Relaxed crystal structures

Sc4NiGe8 (Pmm2), relaxed in r2SCAN:
{"group": "Pmm2", "cell": {"a": 3.837, "b": 3.895, "c": 15.458}, "sites": [["Sc", "1a", 0, 0, 0], ["Sc", "1b", 0, 0.5, 0.4901], ["Sc", "1c", 0.5, 0, 0.2047], ["Sc", "1d", 0.5, 0.5, 0.7025], ["Ni", "1a", 0, 0, 0.7823], ["Ge", "1a", 0, 0, 0.3491], ["Ge", "1a", 0, 0, 0.6368], ["Ge", "1b", 0, 0.5, 0.1607], ["Ge", "1b", 0, 0.5, 0.8635], ["Ge", "1c", 0.5, 0, 0.5327], ["Ge", "1c", 0.5, 0, 0.8649], ["Ge", "1d", 0.5, 0.5, 0.0533], ["Ge", "1d", 0.5, 0.5, 0.3448]]}

Sc2NiGe (P21/m), relaxed in r2SCAN:
{"group": "P2_1/m", "cell": {"a": 5.41, "b": 3.99, "c": 7.039, "beta": 110.25}, "sites": [["Sc", "2e", 0.2086, 0.25, 0.4437], ["Sc", "2e", 0.225, 0.25, 0.9111], ["Ni", "2e", 0.6356, 0.25, 0.2882], ["Ge", "2e", 0.6677, 0.25, 0.7891]]}

Sc2CuGe (P21/m), relaxed in r2SCAN:
{"group": "P2_1/m", "cell": {"a": 5.485, "b": 4.001, "c": 7.111, "beta": 109.21}, "sites": [["Sc", "2e", 0.2078, 0.25, 0.4355], ["Sc", "2e", 0.2019, 0.25, 0.9149], ["Cu", "2e", 0.6433, 0.25, 0.2835], ["Ge", "2e", 0.6544, 0.25, 0.7908]]}
